Relaxed structures from a DFT study of Cu on Mo's site in free-standing monolayer 2H-MoS2

They can include metastable forms and reference structures, such as a clean host or a free molecule. Learned potentials proposed many of the starting structures, and made any amorphous part.

A slab (CuMo35S72, charge -2, net moment 3 μB), relaxed in HSE06:
108
Lattice="18.902 0 0 -9.451 16.3696 0 0 0 19" pbc="T T F"
S 7.6 15.303 7.778
S 15.773 1.844 8.034
S 6.233 12.666 8.011
S 9.483 12.736 8.029
S 4.634 15.435 8.012
S 6.283 1.818 8.121
S 9.437 1.818 8.095
S 12.588 1.821 8.06
S 0.022 1.915 8.087
S 4.716 4.532 8.122
S 7.865 4.54 8.103
S 11.019 4.547 8.082
S -1.567 4.598 8.077
S 1.583 4.582 8.113
S 14.178 4.558 8.066
S -3.145 7.292 8.076
S 0.004 7.295 8.089
S 3.148 7.279 8.098
S 6.293 7.262 8.094
S 9.448 7.268 8.081
S 12.603 7.275 8.077
S -4.708 9.998 8.075
S -1.569 10.006 8.083
S 1.565 9.999 8.083
S 4.703 9.981 8.07
S 7.871 9.989 8.058
S 11.037 9.998 8.064
S -6.251 12.711 8.073
S -3.13 12.724 8.088
S -0.009 12.725 8.083
S 3.109 12.708 8.054
S -7.775 15.427 8.078
S -4.69 15.45 8.111
S -1.572 15.456 8.097
S 1.545 15.452 8.071
S 3.115 1.799 8.17
Cu 9.242 16.238 9.041
Mo 7.821 13.618 9.495
Mo 6.252 16.332 9.497
Mo 11.026 2.727 9.625
Mo 14.181 2.723 9.592
Mo -1.572 2.786 9.616
Mo -3.154 5.48 9.62
Mo -0.001 5.497 9.648
Mo 9.45 5.456 9.636
Mo 12.602 5.455 9.621
Mo -4.722 8.187 9.624
Mo -1.575 8.197 9.634
Mo 1.573 8.198 9.643
Mo 4.722 8.188 9.638
Mo 7.875 8.185 9.624
Mo 11.026 8.185 9.62
Mo -6.282 10.898 9.617
Mo -3.139 10.907 9.633
Mo 0 10.913 9.635
Mo 3.139 10.908 9.622
Mo 6.282 10.896 9.598
Mo 9.449 10.919 9.589
Mo -7.825 13.615 9.609
Mo -4.69 13.62 9.645
Mo -1.564 13.632 9.642
Mo 1.566 13.633 9.622
Mo 4.691 13.621 9.573
Mo 0.001 16.364 9.639
Mo 3.127 16.361 9.6
Mo 4.717 2.723 9.681
Mo 7.873 2.726 9.654
Mo 1.559 2.808 9.7
Mo 3.155 5.484 9.66
Mo 6.297 5.455 9.654
Mo -6.239 16.315 9.697
Mo -3.124 16.359 9.659
S 7.926 15.489 10.936
S 15.777 1.766 11.097
S 7.879 10.023 11.15
S 6.3 12.744 11.104
S 9.419 12.78 11.093
S 4.735 15.451 11.107
S 3.118 1.799 11.219
S 6.306 1.812 11.212
S 9.464 1.817 11.186
S 12.62 1.811 11.152
S -0.003 1.952 11.222
S 11.034 4.545 11.173
S 14.182 4.53 11.156
S -1.591 4.576 11.177
S 1.573 4.621 11.221
S 4.723 4.554 11.212
S 7.882 4.55 11.194
S -3.155 7.282 11.176
S -0.006 7.304 11.194
S 3.152 7.302 11.198
S 6.306 7.287 11.185
S 9.453 7.283 11.173
S 12.6 7.275 11.167
S -4.722 9.997 11.175
S -1.572 10.006 11.186
S 1.577 10.015 11.185
S 4.726 10.015 11.171
S 11.014 10.017 11.154
S -6.285 12.705 11.173
S -3.13 12.712 11.192
S 0.01 12.727 11.185
S 3.153 12.733 11.159
S -7.764 15.394 11.214
S -4.663 15.421 11.219
S -1.552 15.448 11.198
S 1.585 15.453 11.172

A slab (CuMo35S72, charge -2, net moment 1 μB), relaxed in HSE06:
108
Lattice="18.902 0 0 -9.451 16.3696 0 0 0 19" pbc="T T F"
S -3.146 7.287 7.948
S 3.142 7.287 7.948
S 6.294 7.272 7.947
S 9.449 7.271 7.944
S 12.605 7.272 7.946
S -4.711 9.995 7.937
S -1.57 10.007 7.943
S 1.565 10.007 7.943
S 4.706 9.994 7.937
S 7.867 9.997 7.933
S 11.031 9.997 7.933
S -6.249 12.697 7.913
S -3.128 12.724 7.937
S -0.003 12.731 7.942
S 3.122 12.723 7.937
S 6.243 12.695 7.913
S 9.449 12.736 7.929
S -7.777 15.405 7.894
S 4.674 15.447 7.925
S 7.767 15.399 7.891
S -4.682 15.45 7.927
S -1.566 15.46 7.944
S 1.561 15.459 7.944
S -0.002 1.85 8.044
S 3.118 1.837 7.974
S 6.293 1.823 7.956
S 9.45 1.821 7.952
S 12.607 1.822 7.955
S 15.786 1.834 7.976
S 7.872 4.546 7.952
S 11.028 4.545 7.952
S 14.183 4.55 7.957
S -1.574 4.582 7.968
S 1.572 4.581 7.968
S 4.716 4.551 7.958
S -0.002 7.294 7.953
Cu 9.445 15.916 9.387
Mo 4.72 2.735 9.505
Mo 7.874 2.728 9.499
Mo 11.026 2.728 9.499
Mo 14.182 2.733 9.505
Mo -1.561 2.795 9.54
Mo 1.567 2.792 9.54
Mo -3.155 5.488 9.506
Mo -0.002 5.5 9.516
Mo 3.151 5.489 9.506
Mo 6.298 5.459 9.498
Mo 9.45 5.456 9.495
Mo 12.602 5.459 9.498
Mo -4.723 8.19 9.493
Mo -1.575 8.203 9.499
Mo 1.571 8.203 9.499
Mo 4.718 8.19 9.493
Mo 7.872 8.185 9.487
Mo 11.027 8.185 9.487
Mo -6.283 10.901 9.48
Mo -3.141 10.912 9.49
Mo -0.003 10.919 9.494
Mo 3.136 10.911 9.49
Mo 6.278 10.899 9.48
Mo 9.449 10.91 9.47
Mo -7.803 13.596 9.454
Mo -4.699 13.626 9.481
Mo -1.567 13.639 9.492
Mo 1.562 13.639 9.492
Mo 4.692 13.624 9.481
Mo 7.798 13.592 9.453
Mo -6.227 16.362 9.48
Mo -3.133 16.361 9.495
Mo -0.002 16.368 9.497
Mo 3.129 16.361 9.494
Mo 6.219 16.354 9.479
S 3.139 1.808 11.044
S 6.299 1.816 11.044
S 9.45 1.819 11.044
S 12.602 1.816 11.044
S 15.766 1.806 11.041
S 7.874 4.549 11.043
S 11.025 4.548 11.043
S 4.723 4.554 11.049
S 14.176 4.553 11.049
S 6.3 7.281 11.039
S 9.449 7.28 11.035
S 12.599 7.281 11.039
S -4.72 10.005 11.037
S -1.574 10.015 11.046
S 1.569 10.015 11.046
S 4.715 10.004 11.038
S 7.875 10.01 11.024
S 11.023 10.01 11.024
S -6.273 12.713 11.031
S -3.139 12.726 11.038
S -0.003 12.732 11.044
S 3.133 12.725 11.039
S 6.267 12.711 11.03
S 9.449 12.752 10.985
S -7.848 15.438 10.974
S -4.697 15.442 11.044
S 4.69 15.439 11.045
S 7.838 15.433 10.976
S -1.569 15.456 11.046
S 1.564 15.455 11.045
S -0.002 1.959 11.109
S -1.587 4.612 11.071
S 1.585 4.61 11.071
S -3.154 7.299 11.05
S -0.002 7.31 11.057
S 3.15 7.299 11.051

A slab (CuMo35S72, charge +1, net moment 4 μB), relaxed in HSE06:
108
Lattice="18.902 0 0 -9.451 16.3696 0 0 0 19" pbc="T T F"
S 9.46 1.819 7.949
S 12.614 1.817 7.948
S 14.185 4.537 7.95
S -1.568 4.586 7.946
S 1.593 4.596 7.941
S 3.156 7.287 7.949
S 12.607 7.267 7.95
S 1.57 10.006 7.949
S 4.718 9.991 7.947
S 7.875 9.985 7.949
S -6.294 12.728 7.944
S -0.007 12.732 7.949
S 3.134 12.72 7.947
S 6.267 12.692 7.937
S 4.695 15.435 7.942
S -4.719 15.457 7.945
S 1.569 15.458 7.949
S 3.168 1.831 7.958
S 6.314 1.822 7.952
S 15.788 1.799 7.964
S 0.028 1.898 7.966
S 7.887 4.545 7.951
S 11.036 4.542 7.95
S 4.74 4.557 7.952
S -3.151 7.281 7.952
S 0.002 7.295 7.95
S 6.307 7.271 7.95
S 9.458 7.266 7.95
S -4.726 10.002 7.951
S -1.579 10.008 7.95
S 11.031 9.99 7.951
S -3.152 12.733 7.953
S 9.45 12.711 7.955
S 7.822 15.398 7.963
S -7.902 15.476 7.997
S -1.575 15.462 7.951
Mo 3.192 0.01 9.502
Mo 6.305 0.002 9.501
Mo 9.451 0.002 9.498
Cu 18.735 0.097 9.501
Mo 4.744 2.739 9.502
Mo 7.889 2.728 9.5
Mo 11.038 2.723 9.498
Mo 14.194 2.718 9.498
Mo -1.541 2.792 9.5
Mo 1.62 2.804 9.503
Mo 12.612 5.449 9.499
Mo -3.15 5.461 9.5
Mo 0.008 5.483 9.502
Mo 3.166 5.478 9.502
Mo 6.313 5.457 9.501
Mo 9.461 5.451 9.499
Mo -4.727 8.184 9.5
Mo -1.576 8.193 9.501
Mo 1.578 8.193 9.501
Mo 4.729 8.183 9.5
Mo 7.881 8.174 9.499
Mo 11.033 8.174 9.499
Mo -3.153 10.914 9.5
Mo -0.004 10.916 9.5
Mo 3.145 10.907 9.499
Mo 6.29 10.889 9.498
Mo 9.451 10.891 9.499
Mo 12.602 10.909 9.5
Mo -4.729 13.643 9.501
Mo -1.577 13.644 9.5
Mo 1.567 13.638 9.498
Mo 4.706 13.621 9.497
Mo 7.832 13.564 9.498
Mo 11.038 13.601 9.501
Mo 6.262 16.308 9.498
Mo 3.147 16.367 9.497
S 3.168 1.831 11.047
S 6.316 1.822 11.05
S 9.462 1.818 11.048
S 12.614 1.816 11.047
S 15.787 1.798 11.033
S 0.026 1.898 11.037
S 7.888 4.545 11.049
S 11.036 4.541 11.047
S 14.184 4.536 11.048
S -3.152 7.281 11.049
S 6.308 7.272 11.05
S 9.458 7.266 11.048
S 12.606 7.267 11.049
S -4.727 10.002 11.049
S 1.571 10.007 11.05
S 7.874 9.986 11.049
S 11.03 9.99 11.048
S -3.151 12.733 11.048
S -0.005 12.733 11.049
S 3.134 12.721 11.049
S 9.448 12.71 11.044
S 7.82 15.397 11.035
S -7.903 15.475 11.006
S -1.573 15.462 11.049
S 1.57 15.458 11.046
S -1.57 4.586 11.056
S 1.593 4.597 11.063
S 4.741 4.557 11.052
S 0.002 7.296 11.052
S 3.157 7.289 11.053
S -1.578 10.009 11.05
S 4.718 9.993 11.05
S -6.295 12.727 11.057
S 6.266 12.692 11.059
S 4.695 15.435 11.052
S -4.718 15.457 11.058

A slab (CuMo35S72, charge -1), relaxed in HSE06:
108
Lattice="18.902 0 0 -9.451 16.3696 0 0 0 19" pbc="T T F"
S 7.747 15.315 7.77
S 12.606 1.812 7.916
S 15.802 1.815 7.886
S 0.004 2.064 7.881
S 11.024 4.537 7.943
S 14.185 4.551 7.922
S -1.577 4.658 7.927
S -3.151 7.309 7.939
S 0.01 7.323 7.945
S 12.605 7.269 7.946
S 4.724 9.988 7.947
S 3.138 12.715 7.93
S 6.289 12.669 7.912
S 9.499 12.689 7.949
S 4.688 15.426 7.889
S 1.562 15.453 7.937
S 6.269 1.808 7.993
S 9.438 1.811 7.956
S 4.72 4.516 7.987
S 7.867 4.529 7.968
S 1.599 4.605 7.975
S 3.161 7.29 7.962
S 6.3 7.254 7.965
S 9.452 7.255 7.955
S -4.72 10.01 7.953
S -1.574 10.023 7.952
S 1.577 10.014 7.95
S 7.88 9.974 7.953
S 11.039 9.981 7.958
S -6.304 12.731 7.999
S -3.157 12.738 7.973
S -0.008 12.736 7.952
S -4.757 15.455 8.024
S -1.592 15.459 7.971
S 3.092 1.773 8.06
S -7.98 15.494 8.162
Mo 14.204 2.712 9.443
Mo -1.543 2.828 9.431
Mo 7.895 13.573 9.422
Mo 6.328 16.29 9.377
Cu -0.019 0.386 9.467
Mo 7.872 2.716 9.519
Mo 11.038 2.716 9.483
Mo 6.299 5.441 9.521
Mo 9.455 5.439 9.502
Mo 12.611 5.442 9.483
Mo -3.159 5.49 9.48
Mo 0.004 5.526 9.5
Mo 3.167 5.49 9.521
Mo -4.723 8.188 9.495
Mo -1.572 8.209 9.497
Mo 1.581 8.209 9.506
Mo 4.731 8.188 9.509
Mo 7.879 8.162 9.505
Mo 11.032 8.162 9.5
Mo -6.286 10.888 9.514
Mo -3.145 10.913 9.509
Mo 0.004 10.923 9.502
Mo 3.154 10.913 9.495
Mo 6.294 10.888 9.492
Mo 9.455 10.879 9.504
Mo -4.714 13.623 9.549
Mo -1.571 13.637 9.514
Mo 1.579 13.638 9.489
Mo 4.723 13.624 9.455
Mo -3.148 16.363 9.539
Mo 0.004 16.363 9.501
Mo 3.157 16.363 9.463
Mo 4.706 2.712 9.558
Mo 1.551 2.827 9.564
Mo 11.016 13.573 9.584
Mo -6.32 16.289 9.628
S 7.988 15.495 10.84
S 15.819 1.775 10.94
S 9.472 1.811 11.047
S 12.642 1.808 11.009
S 11.044 4.528 11.036
S 14.191 4.516 11.015
S -1.589 4.602 11.023
S -3.152 7.289 11.041
S 12.611 7.253 11.039
S 7.871 9.981 11.048
S 3.166 12.739 11.03
S 6.312 12.732 11.006
S 1.6 15.459 11.031
S 4.764 15.456 10.98
S 3.105 1.816 11.113
S 6.304 1.812 11.086
S 0.004 2.052 11.103
S 4.724 4.549 11.08
S 7.886 4.536 11.061
S 1.583 4.654 11.071
S -0.002 7.321 11.056
S 3.158 7.308 11.064
S 6.305 7.268 11.059
S 9.458 7.255 11.05
S -4.715 9.988 11.057
S -1.568 10.014 11.053
S 1.582 10.023 11.051
S 4.728 10.009 11.051
S 11.031 9.973 11.053
S -6.279 12.669 11.093
S -3.129 12.715 11.074
S 0.016 12.736 11.051
S 9.411 12.69 11.058
S -4.678 15.426 11.114
S -1.554 15.453 11.065
S -7.739 15.317 11.23

A slab (CuMo35S72, charge -1, net moment 4 μB), relaxed in HSE06:
108
Lattice="18.902 0 0 -9.451 16.3696 0 0 0 19" pbc="T T F"
S -1.577 4.583 7.944
S 1.58 4.584 7.946
S -6.271 12.712 7.943
S 3.126 12.717 7.949
S 6.259 12.703 7.949
S -4.691 15.445 7.945
S 4.68 15.438 7.949
S 7.783 15.406 7.941
S 3.15 1.818 7.967
S 6.305 1.818 7.955
S 9.453 1.818 7.954
S 12.602 1.815 7.954
S 15.768 1.796 7.969
S 0 1.88 7.956
S 7.878 4.548 7.955
S 11.027 4.546 7.954
S 14.178 4.543 7.955
S 4.728 4.551 7.955
S -3.154 7.282 7.952
S -0.003 7.29 7.951
S 3.148 7.284 7.952
S 6.301 7.277 7.954
S 9.451 7.277 7.955
S 12.6 7.274 7.954
S -4.721 9.997 7.952
S -1.577 10.002 7.951
S 1.566 10.002 7.95
S 4.711 9.995 7.951
S 7.872 10.006 7.954
S 11.023 10.007 7.955
S -3.139 12.722 7.951
S -0.006 12.724 7.95
S 9.439 12.756 7.969
S -7.824 15.43 7.956
S -1.569 15.454 7.951
S 1.56 15.451 7.95
Cu 0.305 0.175 9.504
Mo 4.733 2.732 9.502
Mo 7.879 2.728 9.501
Mo 11.027 2.726 9.501
Mo 14.178 2.722 9.501
Mo -1.582 2.793 9.501
Mo 1.588 2.795 9.502
Mo -3.153 5.47 9.501
Mo 0 5.481 9.502
Mo 3.154 5.474 9.502
Mo 6.303 5.459 9.501
Mo 9.452 5.457 9.501
Mo 12.602 5.455 9.501
Mo -4.726 8.184 9.501
Mo -1.579 8.191 9.501
Mo 1.571 8.191 9.501
Mo 4.721 8.184 9.501
Mo 7.875 8.186 9.501
Mo 11.026 8.186 9.501
Mo -6.29 10.904 9.501
Mo -3.147 10.907 9.501
Mo -0.006 10.909 9.501
Mo 3.135 10.904 9.501
Mo 6.279 10.895 9.501
Mo 9.446 10.917 9.501
Mo -7.823 13.602 9.501
Mo -4.704 13.629 9.501
Mo -1.571 13.635 9.501
Mo 1.56 13.632 9.501
Mo 4.689 13.62 9.5
Mo 7.81 13.618 9.5
Mo -6.235 16.347 9.502
Mo 6.249 16.324 9.5
Mo -3.134 16.363 9.501
Mo -0.003 16.365 9.501
Mo 3.124 16.36 9.5
S 3.15 1.818 11.037
S 6.306 1.818 11.048
S 9.453 1.818 11.048
S 12.602 1.814 11.047
S 15.767 1.796 11.032
S 0 1.881 11.049
S 7.878 4.548 11.048
S 11.027 4.546 11.047
S 14.178 4.542 11.047
S 4.728 4.551 11.048
S 6.301 7.277 11.048
S 9.451 7.277 11.047
S 12.599 7.274 11.048
S 7.872 10.006 11.048
S 11.023 10.007 11.047
S 9.439 12.757 11.032
S -7.823 15.429 11.048
S -1.578 4.583 11.059
S 1.58 4.585 11.058
S -3.154 7.282 11.05
S -0.003 7.29 11.052
S 3.149 7.284 11.051
S -4.722 9.997 11.05
S -1.577 10.002 11.052
S 1.566 10.002 11.052
S 4.711 9.995 11.051
S -6.271 12.711 11.059
S -3.139 12.722 11.051
S -0.006 12.724 11.052
S 3.126 12.718 11.053
S 6.259 12.704 11.051
S -4.69 15.445 11.058
S 4.681 15.438 11.051
S 7.785 15.407 11.057
S -1.568 15.454 11.051
S 1.561 15.452 11.051

A slab (CuMo35S72, charge -2, net moment 3 μB), relaxed in HSE06:
108
Lattice="18.902 0 0 -9.451 16.3696 0 0 0 19" pbc="T T F"
S 4.71 9.992 7.947
S 7.87 9.989 7.947
S 3.125 12.717 7.94
S 6.268 12.69 7.921
S 9.468 12.714 7.941
S 4.673 15.433 7.92
S 7.753 15.378 7.854
S 3.126 1.809 8.034
S 6.29 1.817 7.985
S 9.449 1.816 7.964
S 12.61 1.815 7.95
S 15.798 1.811 7.964
S 0.012 1.875 8.045
S 4.72 4.541 7.985
S 7.873 4.541 7.969
S 11.032 4.542 7.958
S 14.191 4.545 7.957
S -1.563 4.6 7.961
S 1.581 4.592 7.981
S -3.147 7.292 7.957
S 0.002 7.301 7.966
S 3.149 7.287 7.966
S 6.297 7.266 7.963
S 9.454 7.267 7.956
S 12.609 7.271 7.956
S -4.717 10.006 7.955
S -1.576 10.012 7.958
S 1.566 10.007 7.955
S 11.038 9.995 7.955
S -6.286 12.727 7.964
S -3.148 12.732 7.968
S -0.01 12.731 7.956
S -4.715 15.451 7.981
S -1.578 15.458 7.968
S 1.559 15.453 7.951
S -7.899 15.468 8.063
Mo 7.861 13.586 9.443
Mo 6.273 16.301 9.441
Mo 4.728 2.731 9.543
Mo 7.88 2.724 9.518
Mo 11.034 2.722 9.503
Mo 14.19 2.717 9.495
Mo -1.579 2.828 9.534
Mo -3.148 5.484 9.509
Mo 0.004 5.506 9.528
Mo 3.157 5.489 9.528
Mo 6.302 5.456 9.518
Mo 9.457 5.452 9.506
Mo 12.611 5.451 9.502
Mo -4.722 8.19 9.504
Mo -1.576 8.204 9.511
Mo 1.575 8.205 9.514
Mo 4.723 8.191 9.508
Mo 7.876 8.177 9.501
Mo 11.032 8.177 9.501
Mo -6.283 10.905 9.507
Mo -3.146 10.912 9.51
Mo -0.003 10.918 9.507
Mo 3.14 10.91 9.499
Mo 6.279 10.896 9.489
Mo 9.448 10.898 9.491
Mo -4.71 13.632 9.526
Mo -1.571 13.637 9.514
Mo 1.566 13.634 9.499
Mo 4.7 13.622 9.475
Mo 11.032 13.568 9.525
Mo -3.138 16.362 9.528
Mo 0.001 16.365 9.509
Mo 3.135 16.358 9.492
Mo 1.587 2.835 9.568
Mo -6.244 16.328 9.564
Cu 0.345 0.252 9.671
S 7.895 15.459 10.924
S 12.617 1.808 11.042
S 15.777 1.766 11.015
S 11.037 4.541 11.049
S 14.186 4.535 11.046
S 9.456 7.273 11.048
S 12.606 7.27 11.048
S 7.868 10 11.039
S 11.026 9.997 11.043
S 3.146 12.728 11.042
S 6.293 12.724 11.019
S 9.419 12.718 11.031
S 4.718 15.437 11.022
S 1.577 15.452 11.05
S 3.149 1.818 11.088
S 6.313 1.817 11.075
S 9.464 1.815 11.056
S 0.004 1.987 11.146
S 7.885 4.548 11.059
S -1.585 4.617 11.085
S 1.586 4.635 11.101
S 4.731 4.56 11.075
S -3.154 7.295 11.057
S -0.002 7.318 11.069
S 3.156 7.307 11.067
S 6.304 7.281 11.055
S -4.72 10 11.057
S -1.574 10.014 11.06
S 1.574 10.019 11.058
S 4.719 10.009 11.051
S -6.288 12.703 11.074
S -3.138 12.721 11.065
S 0.004 12.731 11.058
S -7.804 15.403 11.122
S -4.679 15.433 11.097
S -1.56 15.453 11.066

A slab (CuMo35S72, charge +2, net moment 1 μB), relaxed in rev-vdW-DF2:
108
Lattice="19.0201 0 0 -9.5101 16.4719 0 0 0 19" pbc="T T F"
S -6.287 12.758 7.839
S 6.286 12.758 7.839
S 9.51 12.774 7.805
S -7.778 15.473 7.759
S 7.779 15.472 7.76
S 6.331 1.849 7.917
S 9.51 1.839 7.911
S 12.689 1.849 7.917
S 4.75 4.569 7.929
S 7.923 4.572 7.914
S 11.097 4.572 7.914
S 14.269 4.569 7.93
S -3.165 7.312 7.92
S 0 7.313 7.931
S 3.165 7.313 7.919
S 6.335 7.302 7.902
S 9.51 7.3 7.895
S 12.684 7.302 7.903
S -4.742 10.043 7.887
S 4.741 10.044 7.887
S 7.917 10.033 7.865
S 11.103 10.033 7.865
S -1.58 10.057 7.904
S 1.579 10.057 7.904
S -3.149 12.803 7.881
S 0 12.811 7.896
S 3.148 12.803 7.881
S -4.715 15.558 7.876
S -1.577 15.566 7.9
S 1.577 15.566 7.9
S 4.715 15.559 7.877
S 3.128 1.855 7.959
S 15.891 1.854 7.959
S -1.575 4.571 7.981
S 1.575 4.571 7.981
S 0 1.801 8.076
Cu 9.509 16.148 9.172
Mo 6.341 10.963 9.438
Mo 9.51 10.97 9.413
Mo 12.678 10.963 9.438
Mo -7.887 13.694 9.357
Mo -4.746 13.716 9.436
Mo 4.745 13.715 9.436
Mo 7.886 13.694 9.357
Mo -6.3 16.455 9.445
Mo 6.3 16.454 9.447
Mo 6.347 0.008 9.469
Mo 9.51 0.007 9.476
Mo 12.672 0.009 9.47
Mo 4.748 2.745 9.508
Mo 7.926 2.746 9.486
Mo 11.094 2.746 9.486
Mo 14.271 2.745 9.509
Mo 0 5.518 9.537
Mo 3.186 5.503 9.507
Mo 6.342 5.487 9.488
Mo 9.51 5.486 9.479
Mo 12.678 5.487 9.489
Mo 15.834 5.502 9.508
Mo -1.586 8.242 9.49
Mo 1.586 8.242 9.489
Mo 4.759 8.232 9.474
Mo 7.926 8.227 9.459
Mo 11.094 8.226 9.459
Mo 14.26 8.232 9.475
Mo -3.171 10.98 9.461
Mo 0 10.985 9.471
Mo 3.17 10.98 9.461
Mo -1.584 13.729 9.464
Mo 1.583 13.729 9.464
Mo -1.569 2.79 9.608
Mo 1.568 2.79 9.61
S 9.51 12.833 10.937
S -7.966 15.576 10.875
S 7.965 15.576 10.877
S 6.35 7.327 11.045
S 9.51 7.324 11.037
S 12.669 7.326 11.046
S -4.765 10.072 11.028
S -1.59 10.082 11.044
S 1.59 10.082 11.044
S 4.765 10.072 11.028
S 7.937 10.071 11.008
S 11.082 10.071 11.008
S -6.353 12.808 10.986
S -3.175 12.812 11.025
S 0 12.817 11.037
S 3.174 12.811 11.025
S 6.352 12.808 10.986
S -4.742 15.532 11.019
S 4.741 15.532 11.019
S -1.584 15.555 11.041
S 1.583 15.555 11.041
S 3.177 1.797 11.091
S 6.348 1.824 11.059
S 9.51 1.829 11.055
S 12.671 1.824 11.06
S 15.843 1.797 11.091
S 4.77 4.579 11.074
S 7.931 4.576 11.056
S 11.089 4.576 11.056
S 14.25 4.579 11.075
S -1.614 4.656 11.115
S 1.614 4.658 11.115
S -3.183 7.345 11.062
S 3.182 7.345 11.061
S 0 7.362 11.079
S 0.001 2.061 11.241

A slab (CuMo35S72, charge +1, net moment 2 μB), relaxed in rev-vdW-DF2:
108
Lattice="19.0201 0 0 -9.5101 16.4719 0 0 0 19" pbc="T T F"
S -6.289 12.766 7.849
S 6.286 12.764 7.85
S 9.509 12.797 7.835
S -7.791 15.483 7.79
S 7.788 15.478 7.792
S 6.333 1.845 7.916
S 9.51 1.837 7.911
S 12.688 1.845 7.917
S 3.141 1.855 7.947
S 4.75 4.574 7.922
S 7.923 4.572 7.91
S 11.097 4.571 7.91
S 14.27 4.572 7.922
S -3.164 7.313 7.912
S -0.001 7.313 7.923
S 3.163 7.314 7.912
S 6.335 7.306 7.899
S 9.51 7.305 7.893
S 12.684 7.306 7.899
S -4.742 10.047 7.885
S 4.74 10.046 7.885
S 7.919 10.043 7.868
S 11.1 10.043 7.868
S -1.58 10.058 7.899
S 1.578 10.059 7.899
S -3.15 12.805 7.884
S -0.001 12.812 7.896
S 3.148 12.804 7.884
S -4.717 15.559 7.883
S -1.577 15.565 7.901
S 1.576 15.564 7.901
S 4.715 15.558 7.885
S 15.882 1.851 7.951
S -1.575 4.565 7.969
S 1.575 4.566 7.968
S 0 1.767 8.083
Cu 9.504 16.106 9.213
Mo 3.21 -0.001 9.447
Mo 6.336 10.963 9.44
Mo 9.509 10.975 9.42
Mo 12.682 10.964 9.439
Mo -7.873 13.702 9.387
Mo -4.742 13.715 9.442
Mo 4.74 13.713 9.443
Mo 7.869 13.699 9.387
Mo 6.349 0.004 9.471
Mo 9.509 0.004 9.476
Mo 12.67 0.004 9.472
Mo 7.926 2.746 9.482
Mo 11.094 2.746 9.483
Mo 14.27 2.75 9.501
Mo 4.751 2.751 9.5
Mo 0 5.515 9.524
Mo 3.182 5.504 9.498
Mo 6.342 5.489 9.482
Mo 9.51 5.488 9.474
Mo 12.678 5.488 9.482
Mo 15.838 5.503 9.498
Mo -1.585 8.242 9.482
Mo 1.584 8.242 9.482
Mo 4.756 8.233 9.468
Mo 7.926 8.23 9.456
Mo 11.094 8.23 9.456
Mo 14.263 8.233 9.468
Mo -3.168 10.979 9.459
Mo -0.001 10.984 9.468
Mo 3.166 10.979 9.459
Mo -1.583 13.728 9.464
Mo 1.581 13.728 9.464
Mo 6.298 16.467 9.45
Mo -1.568 2.777 9.593
Mo 1.572 2.777 9.591
S -7.935 15.545 10.923
S 7.922 15.537 10.932
S 7.93 4.578 11.049
S 11.09 4.578 11.05
S 6.347 7.328 11.038
S 9.51 7.326 11.032
S 12.672 7.328 11.038
S -4.761 10.07 11.025
S -1.589 10.079 11.039
S 1.587 10.078 11.039
S 4.759 10.069 11.025
S 7.935 10.072 11.008
S 11.084 10.072 11.008
S -6.338 12.799 10.997
S -3.171 12.809 11.026
S -0.001 12.814 11.035
S 3.168 12.808 11.027
S 6.335 12.797 10.999
S 9.509 12.835 10.952
S -4.746 15.537 11.022
S 4.742 15.535 11.024
S -1.583 15.554 11.041
S 1.582 15.553 11.042
S 3.185 1.801 11.079
S 6.347 1.827 11.054
S 9.51 1.83 11.051
S 12.673 1.827 11.054
S 15.837 1.799 11.081
S -1.61 4.645 11.101
S 1.61 4.645 11.101
S 4.767 4.583 11.065
S 14.254 4.583 11.066
S -3.18 7.342 11.053
S 3.179 7.342 11.053
S -0.001 7.357 11.068
S 0.001 2.023 11.21
